Relaxed structures from a DFT study of OH adsorbed on amorphous SiO2 with 4.1 Si-CH3 per nm²

They can include metastable forms and reference structures, such as a clean host or a free molecule. Learned potentials proposed many of the starting structures, and made any amorphous part.

A slab (C6H25O55Si29, net moment 1 μB), relaxed in r2SCAN+rVV10 with the first 34 atoms held:
115
Lattice="12.0481 0 0 -0.1842 12.0409 0 0 0 28" pbc="T T F"
H 6.495 8.504 5
H 1.397 2.37 5.221
H 5.891 4.253 5.189
H 11.44 11.547 5.236
O 0.269 11.591 5.618
O 0.771 2.226 5.933
O 8.161 3.645 6.092
H 10.633 4.226 6.212
Si 6.606 3.958 6.436
Si 6.571 8.685 6.449
Si 0.771 0.764 6.654
O 7.192 10.182 6.744
H 2.94 4.14 6.884
Si 9.444 3.98 7.027
O 5.941 2.668 7.147
O 7.549 7.546 7.092
O 5.076 8.57 7.086
O 2.237 0.405 7.21
O 6.488 5.182 7.481
O 9.145 0.083 7.704
O 11.695 0.874 7.784
O 9.067 5.368 7.81
O 3.884 10.753 7.875
O 9.703 2.679 7.951
Si 7.654 6.183 7.968
Si 7.948 10.878 8
Si 3.326 0.06 8.346
Si 10.2 1.178 8.301
Si 4.285 9.267 8.312
O 8.806 9.659 8.647
O 2.967 8.441 8.835
O 6.863 11.426 9.101
O 5.329 9.28 9.562
O 2.308 11.819 9.685
Si 2.974 4.268 8.333
O 2.859 5.854 8.516
O 4.456 1.175 8.655
Si 5.346 2.526 8.661
O 4.369 3.767 8.973
O 1.797 3.478 9.129
O 7.385 6.416 9.55
Si 2.909 7.025 9.594
O 6.49 2.621 9.812
O 10.284 1.068 9.907
Si 9.182 9.506 10.213
O 11.681 3.209 10.484
O 1.561 6.964 10.46
O 4.278 6.958 10.468
O 10.63 10.12 10.5
Si 1.247 3.237 10.635
O 9.084 7.987 10.693
Si 7.043 11.467 10.718
O 8.975 3.159 10.778
Si 10.384 2.347 10.905
Si 5.054 8.336 10.884
Si 7.539 2.429 11.032
Si 7.786 7.062 10.979
Si 1.97 0.228 11.141
O 7.858 0.849 11.117
O 8.119 10.339 11.096
O 1.91 1.869 11.244
O 11.334 5.807 11.4
O 0.287 11.778 11.43
O 6.487 7.926 11.503
O 1.571 4.55 11.572
Si 0.904 6.047 11.612
O 5.772 11.247 11.697
O 4.007 9.095 11.85
Si 11.296 10.641 11.868
O 8.214 6.059 12.15
O 2.693 11.467 12.215
O 10.656 1.867 12.411
O 7.037 2.822 12.527
O -0.095 9.326 12.525
Si 3.291 10.11 12.891
O 10.252 11.326 12.932
O 1.077 6.917 12.961
Si 5.826 11.242 13.364
Si 0.806 8.427 13.526
Si 10.211 0.809 13.551
H 10.73 4.731 13.592
H 8.139 10.483 13.577
H 9.3 3.715 13.656
Si 8.723 6.114 13.718
O 2.189 9.248 13.704
H 7 9.161 13.699
O 6.072 0.742 13.85
O 8.655 1.102 13.903
Si 7.216 1.889 13.881
O 4.421 10.63 13.908
O 9.686 7.425 14.002
C 7.181 10.194 13.996
C 9.752 4.617 14.063
H 6.449 5.519 14.43
H 6.74 7.243 14.637
H 9.901 10.208 14.608
H 0.26 0.823 14.804
C 7.188 6.254 14.752
O 0.018 8.231 14.909
C 11.255 0.986 15.047
H 9.902 4.477 15.136
H 7.24 10.241 15.085
Si 10.456 8.163 15.247
C 6.98 2.854 15.422
H 5.994 3.32 15.436
O 9.913 9.687 15.421
H 11.156 1.988 15.469
H 7.729 3.628 15.574
H 10.971 0.259 15.811
H 7.38 6.099 15.816
H 7.031 2.159 16.263
H 10.615 6.272 16.81
C 10.236 7.294 16.853
H 9.186 7.262 17.149
H 10.787 7.82 17.634

A slab (C6H25O55Si29, net moment 1 μB), relaxed in r2SCAN+rVV10 with the first 34 atoms held:
115
Lattice="12.0481 0 0 -0.1842 12.0409 0 0 0 28" pbc="T T F"
H 6.495 8.504 5
H 1.397 2.37 5.221
H 5.891 4.253 5.189
H 11.44 11.547 5.236
O 0.269 11.591 5.618
O 0.771 2.226 5.933
O 8.161 3.645 6.092
H 10.633 4.226 6.212
Si 6.606 3.958 6.436
Si 6.571 8.685 6.449
Si 0.771 0.764 6.654
O 7.192 10.182 6.744
H 2.94 4.14 6.884
Si 9.444 3.98 7.027
O 5.941 2.668 7.147
O 7.549 7.546 7.092
O 5.076 8.57 7.086
O 2.237 0.405 7.21
O 6.488 5.182 7.481
O 9.145 0.083 7.704
O 11.695 0.874 7.784
O 9.067 5.368 7.81
O 3.884 10.753 7.875
O 9.703 2.679 7.951
Si 7.654 6.183 7.968
Si 7.948 10.878 8
Si 3.326 0.06 8.346
Si 10.2 1.178 8.301
Si 4.285 9.267 8.312
O 8.806 9.659 8.647
O 2.967 8.441 8.835
O 6.863 11.426 9.101
O 5.329 9.28 9.562
O 2.308 11.819 9.685
Si 2.968 4.269 8.336
O 2.839 5.854 8.53
O 4.456 1.176 8.656
Si 5.345 2.528 8.662
O 4.368 3.77 8.971
O 1.796 3.48 9.14
O 7.383 6.424 9.547
Si 2.912 7.029 9.604
O 6.488 2.623 9.817
O 10.282 1.066 9.907
Si 9.191 9.506 10.209
O 11.685 3.199 10.502
O 1.584 6.981 10.503
O 4.293 6.954 10.459
O 10.639 10.128 10.462
Si 1.25 3.24 10.649
O 9.091 7.987 10.696
Si 7.052 11.46 10.716
O 8.978 3.152 10.785
Si 10.386 2.335 10.916
Si 5.059 8.335 10.882
Si 7.54 2.426 11.034
Si 7.79 7.065 10.975
Si 1.976 0.234 11.142
O 7.854 0.845 11.118
O 8.129 10.335 11.098
O 1.926 1.875 11.252
O 11.336 5.813 11.389
O 0.29 11.794 11.419
O 6.494 7.931 11.506
O 1.565 4.556 11.587
Si 0.901 6.056 11.635
O 5.786 11.225 11.7
O 4.005 9.087 11.845
Si 11.301 10.644 11.837
O 8.213 6.044 12.132
O 2.702 11.468 12.215
O 10.65 1.852 12.423
O -0.059 9.323 12.446
O 7.041 2.81 12.535
Si 3.292 10.105 12.886
O 10.244 11.306 12.885
O 1.036 6.919 12.997
Si 5.832 11.23 13.362
Si 10.213 0.763 13.542
Si 0.788 8.457 13.51
H 9.28 3.673 13.59
H 10.715 4.68 13.576
Si 8.717 6.069 13.699
H 7.055 9.162 13.714
O 2.187 9.25 13.701
H 8.163 10.529 13.667
O 6.076 0.727 13.85
O 8.656 1.069 13.902
Si 7.227 1.87 13.883
O 4.433 10.608 13.903
C 9.73 4.559 14.029
O 9.695 7.368 14.001
C 7.193 10.195 14.031
H 6.453 5.465 14.436
H 6.712 7.2 14.558
C 7.179 6.227 14.725
H 0.261 0.764 14.795
O -0.027 8.356 14.886
C 11.255 0.905 15.044
H 9.862 4.391 15.1
H 7.15 10.239 15.123
H 9.132 9.747 15.156
Si 10.479 7.981 15.305
C 6.99 2.829 15.429
H 6 3.285 15.447
H 11.143 1.885 15.51
H 7.732 3.608 15.582
H 10.981 0.14 15.773
H 7.366 6.13 15.797
O 9.722 9.339 15.795
H 7.049 2.131 16.268
H 11.215 5.961 16.495
C 10.579 6.817 16.729
H 9.598 6.451 17.034
H 11.02 7.334 17.584

A slab (C6H25O55Si29, net moment 1 μB), relaxed in r2SCAN+rVV10 with the first 34 atoms held:
115
Lattice="12.0481 0 0 -0.1842 12.0409 0 0 0 28" pbc="T T F"
H 6.495 8.504 5
H 1.397 2.37 5.221
H 5.891 4.253 5.189
H 11.44 11.547 5.236
O 0.269 11.591 5.618
O 0.771 2.226 5.933
O 8.161 3.645 6.092
H 10.633 4.226 6.212
Si 6.606 3.958 6.436
Si 6.571 8.685 6.449
Si 0.771 0.764 6.654
O 7.192 10.182 6.744
H 2.94 4.14 6.884
Si 9.444 3.98 7.027
O 5.941 2.668 7.147
O 7.549 7.546 7.092
O 5.076 8.57 7.086
O 2.237 0.405 7.21
O 6.488 5.182 7.481
O 9.145 0.083 7.704
O 11.695 0.874 7.784
O 9.067 5.368 7.81
O 3.884 10.753 7.875
O 9.703 2.679 7.951
Si 7.654 6.183 7.968
Si 7.948 10.878 8
Si 3.326 0.06 8.346
Si 10.2 1.178 8.301
Si 4.285 9.267 8.312
O 8.806 9.659 8.647
O 2.967 8.441 8.835
O 6.863 11.426 9.101
O 5.329 9.28 9.562
O 2.308 11.819 9.685
Si 2.997 4.306 8.334
O 2.989 5.9 8.476
O 4.467 1.165 8.659
Si 5.356 2.518 8.665
O 4.366 3.745 8.985
O 1.781 3.628 9.171
O 7.335 6.453 9.528
Si 2.85 7.029 9.592
O 6.513 2.623 9.81
O 10.334 1.087 9.9
Si 9.219 9.489 10.207
O 1.422 6.811 10.336
O 10.693 10.062 10.456
O 11.711 3.271 10.582
O 4.149 7.026 10.578
Si 1.281 3.34 10.687
O 9.046 7.976 10.715
Si 7.1 11.457 10.712
O 9.015 3.143 10.817
Si 10.438 2.336 10.93
Si 4.986 8.393 10.914
Si 7.569 2.408 11.023
Si 7.711 7.085 10.965
Si 2.027 0.318 11.13
O 7.923 0.841 11.061
O 8.195 10.354 11.096
O 1.977 1.955 11.22
O 0.34 11.861 11.362
O 6.427 7.955 11.512
O 1.659 4.593 11.684
O 5.878 11.229 11.744
Si 1.172 6.157 11.806
Si 11.453 10.621 11.765
O 3.977 9.243 11.851
O 8.073 5.99 12.074
O 0.322 9.366 12.21
O 2.798 11.658 12.241
O 10.732 1.774 12.402
O 11.723 6.201 12.441
O 7.041 2.725 12.53
O 1.954 7.208 12.791
Si 3.385 10.301 12.928
O 10.425 11.219 12.889
H 10.392 4.307 13.167
H 8.91 3.447 13.277
Si 1.16 8.55 13.33
Si 5.99 11.198 13.407
Si 10.29 0.674 13.5
Si 8.574 5.836 13.63
C 9.473 4.231 13.749
H 7.1 9.082 13.707
H 8.31 10.353 13.716
O 8.736 0.968 13.834
O 6.192 0.681 13.928
Si 7.333 1.817 13.892
O 2.268 9.583 13.863
O 4.559 10.665 13.947
H 2.09 2.014 13.97
Si 11.331 6.636 14.007
O 9.739 6.945 14.008
C 7.308 10.097 14.047
O 0.069 8.027 14.396
H 6.3 5.434 14.459
H 6.745 7.133 14.597
C 7.112 6.112 14.723
H 9.736 3.931 14.761
H 0.002 0.833 14.885
O 11.085 0.893 14.889
C 2.124 1.516 14.928
H 11.946 4.362 14.859
H 2.698 0.608 15.037
H 7.282 10.105 15.139
C -0.077 5.389 15.219
H 0.96 5.649 15.442
C 7.115 2.753 15.457
H 6.094 3.14 15.5
H 7.802 3.572 15.633
H 1.739 2.017 15.805
H 7.351 5.973 15.779
H 11.418 5.435 16.16
H 7.224 2.033 16.271

A slab (C6H25O55Si29, net moment 1 μB), relaxed in r2SCAN+rVV10 with the first 34 atoms held:
115
Lattice="12.0481 0 0 -0.1842 12.0409 0 0 0 28" pbc="T T F"
H 6.495 8.504 5
H 1.397 2.37 5.221
H 5.891 4.253 5.189
H 11.44 11.547 5.236
O 0.269 11.591 5.618
O 0.771 2.226 5.933
O 8.161 3.645 6.092
H 10.633 4.226 6.212
Si 6.606 3.958 6.436
Si 6.571 8.685 6.449
Si 0.771 0.764 6.654
O 7.192 10.182 6.744
H 2.94 4.14 6.884
Si 9.444 3.98 7.027
O 5.941 2.668 7.147
O 7.549 7.546 7.092
O 5.076 8.57 7.086
O 2.237 0.405 7.21
O 6.488 5.182 7.481
O 9.145 0.083 7.704
O 11.695 0.874 7.784
O 9.067 5.368 7.81
O 3.884 10.753 7.875
O 9.703 2.679 7.951
Si 7.654 6.183 7.968
Si 7.948 10.878 8
Si 3.326 0.06 8.346
Si 10.2 1.178 8.301
Si 4.285 9.267 8.312
O 8.806 9.659 8.647
O 2.967 8.441 8.835
O 6.863 11.426 9.101
O 5.329 9.28 9.562
O 2.308 11.819 9.685
Si 3.014 4.299 8.327
O 3.029 5.895 8.454
O 4.47 1.162 8.657
Si 5.362 2.513 8.666
O 4.375 3.74 8.99
O 1.792 3.618 9.149
O 7.309 6.46 9.517
Si 2.861 7.02 9.568
O 6.52 2.616 9.806
O 10.33 1.099 9.906
Si 9.193 9.48 10.215
O 1.411 6.789 10.263
O 11.71 3.283 10.534
O 10.671 10.03 10.482
O 4.137 7.029 10.581
Si 1.277 3.322 10.657
O 9.015 7.967 10.732
Si 7.091 11.478 10.714
O 9.012 3.166 10.785
Si 10.432 2.37 10.919
Si 4.977 8.396 10.918
Si 7.576 2.432 11.027
Si 7.683 7.069 10.957
Si 1.997 0.298 11.127
O 7.92 0.856 11.086
O 8.168 10.353 11.096
O 1.951 1.935 11.203
O 0.31 11.836 11.341
O 6.411 7.939 11.523
O 1.667 4.579 11.648
Si 1.15 6.132 11.723
O 5.852 11.259 11.73
Si 11.407 10.625 11.788
O 3.984 9.24 11.874
O 8.03 5.923 12.022
O 11.678 6.164 12.301
O 0.236 9.371 12.317
O 2.731 11.616 12.255
O 10.739 1.855 12.41
O 7.045 2.789 12.518
O 1.912 7.18 12.724
O 10.369 11.271 12.871
Si 3.353 10.281 12.95
Si 1.121 8.486 13.341
Si 5.958 11.258 13.393
Si 10.314 0.738 13.507
Si 8.475 5.733 13.572
H 2.802 3.262 13.698
O 9.077 4.209 13.692
H 7.083 9.138 13.677
H 8.274 10.428 13.729
O 6.22 0.743 13.894
O 8.77 1.076 13.879
Si 7.354 1.907 13.886
Si 11.306 6.477 13.884
O 2.259 9.498 13.874
O 4.524 10.728 13.944
O 9.71 6.737 13.97
C 7.271 10.149 14.039
H 3.769 1.759 14.249
H 9.801 4.077 14.307
H 11.786 4.097 14.408
H 6.184 5.449 14.363
O 0.054 7.832 14.38
C 3.097 2.574 14.476
H 6.718 7.12 14.526
C 7.027 6.08 14.65
H 0.382 0.813 14.736
C 11.891 5.056 14.923
C 11.373 0.888 15.004
H 0.911 5.178 15.12
H 7.223 10.139 15.131
H 11.223 1.841 15.514
H 2.731 2.706 15.483
C 7.082 2.785 15.48
H 6.125 3.308 15.461
H 11.15 0.089 15.714
H 7.239 5.916 15.706
H 7.859 3.488 15.763
H 11.391 5.006 15.893
H 7.011 2.013 16.25
